Relaxed structures: R-3m Y2C(0001) on Fm-3m TiN(100)

5 cells of Y2C(0001) on 6 of TiN(100), with [10-10] along [011]; the film is strained by −0.5% and −4.3% in the plane and +1.5% along its normal. The learned potential PET-MAD placed the film on the substrate, for up to three pairs of terminations. DFT then relaxed up to 6 Å on each side of the interface, with the rest of the substrate held and the rest of the film rigid, and the same atoms of each slab alone.

The interface (10 C, 36 N, 36 Ti and 20 Y atoms), relaxed in r2SCAN+rVV10:
102
Lattice="-5.9858 0 0 -2.9929 -8.9787 0 0 0 35.84" pbc="T T F"
N -5.984 -5.986 6.896
N -2.991 -5.986 6.896
N -5.984 -2.993 6.896
N -2.991 -2.993 6.896
N -5.984 0 6.896
N -2.991 0 6.896
Ti -7.482 -7.485 7.079
Ti -4.489 -7.485 7.079
Ti -7.482 -4.492 7.079
Ti -4.489 -4.492 7.079
Ti -4.489 -1.499 7.079
Ti -1.496 -1.499 7.079
N -7.482 -7.484 9.059
N -4.49 -7.484 9.059
Ti -5.988 -5.988 9.079
Ti -2.995 -5.988 9.079
N -4.49 -4.491 9.059
N -1.497 -4.491 9.059
Ti -5.988 -2.995 9.079
Ti -2.995 -2.995 9.079
N -4.49 -1.498 9.059
N -1.497 -1.498 9.059
Ti -2.995 -0.002 9.079
Ti -0.002 -0.002 9.079
Ti -7.485 -7.482 11.16
Ti -4.492 -7.482 11.16
N -5.986 -5.987 11.189
N -2.993 -5.987 11.189
Ti -4.492 -4.49 11.16
Ti -1.499 -4.49 11.16
N -5.986 -2.994 11.189
N -2.993 -2.994 11.189
Ti -4.492 -1.497 11.16
Ti -1.499 -1.497 11.16
N -2.993 -0.001 11.189
N -0.001 -0.001 11.189
Ti -5.987 -8.977 13.298
N -7.484 -7.484 13.267
N -4.49 -7.482 13.261
Ti -5.987 -5.985 13.294
Ti -2.994 -5.989 13.295
N -4.49 -4.49 13.266
N -1.499 -4.491 13.261
Ti -5.986 -2.995 13.298
Ti -2.995 -2.995 13.299
N -4.49 -1.498 13.27
N -1.497 -1.497 13.261
Ti -5.984 -0.001 13.299
Ti -7.482 -7.486 15.373
Ti -4.487 -7.486 15.372
N -5.986 -5.985 15.386
N -2.993 -5.986 15.386
Ti -4.488 -4.486 15.374
Ti -1.497 -4.486 15.372
N -5.99 -2.992 15.391
N -2.991 -2.992 15.388
Ti -4.489 -1.496 15.373
Ti -1.496 -1.497 15.373
N -2.99 0 15.389
N -0.003 -0.001 15.391
Ti -5.986 -5.986 17.355
Ti -2.993 -5.985 17.356
Ti -6.003 -2.995 17.369
Ti -2.981 -2.991 17.363
Ti -2.979 0 17.363
Ti -0.016 -0.001 17.37
N -4.492 -7.455 17.595
N -7.483 -4.517 17.594
N -1.499 -1.497 17.588
N -7.478 -7.502 17.663
N -4.487 -4.47 17.664
N -4.486 -1.497 17.723
Y -7.5 -8.643 20.064
Y -4.501 -6.95 20.052
Y -7.496 -5.018 20.052
Y -4.507 -3.322 20.063
Y -1.502 -1.495 20.051
C -5.51 -8.685 21.431
C -2.499 -6.868 21.413
C -5.492 -5.101 21.413
C -2.518 -3.285 21.43
C -5.482 -1.494 21.429
Y -3.47 -8.685 22.766
Y -6.471 -6.872 22.766
Y -3.477 -5.098 22.766
Y -6.463 -3.285 22.765
Y -3.476 -1.496 22.776
Y -5.456 -8.763 26.21
Y -2.463 -6.968 26.21
Y -5.456 -5.172 26.21
Y -2.463 -3.376 26.21
Y -5.456 -1.58 26.21
C -3.456 -8.762 27.604
C -6.449 -6.967 27.604
C -3.456 -5.171 27.604
C -6.449 -3.375 27.604
C -3.456 -1.579 27.604
Y -7.439 -8.764 28.937
Y -4.446 -6.968 28.937
Y -7.439 -5.172 28.937
Y -4.446 -3.376 28.937
Y -1.453 -1.581 28.937

The strained slab of R-3m Y2C(0001) alone (10 C and 20 Y atoms), relaxed in r2SCAN+rVV10:
30
Lattice="-5.9858 0 0 -2.9929 -8.9787 0 0 0 22.4" pbc="T T F"
Y -7.502 -8.674 6.843
Y -4.509 -6.879 6.843
Y -7.502 -5.083 6.843
Y -4.509 -3.287 6.843
Y -1.516 -1.491 6.843
C -5.496 -8.671 8.117
C -2.503 -6.876 8.117
C -5.496 -5.08 8.117
C -2.503 -3.284 8.117
C -5.496 -1.488 8.117
Y -3.499 -8.678 9.549
Y -6.492 -6.882 9.549
Y -3.499 -5.086 9.549
Y -6.492 -3.29 9.549
Y -3.499 -1.495 9.549
Y -5.493 -8.719 12.931
Y -2.5 -6.923 12.931
Y -5.493 -5.128 12.931
Y -2.5 -3.332 12.931
Y -5.493 -1.536 12.931
C -3.493 -8.718 14.325
C -6.486 -6.923 14.325
C -3.493 -5.127 14.325
C -6.486 -3.331 14.325
C -3.493 -1.535 14.325
Y -7.475 -8.719 15.657
Y -4.482 -6.924 15.657
Y -7.475 -5.128 15.657
Y -4.482 -3.332 15.657
Y -1.489 -1.536 15.657
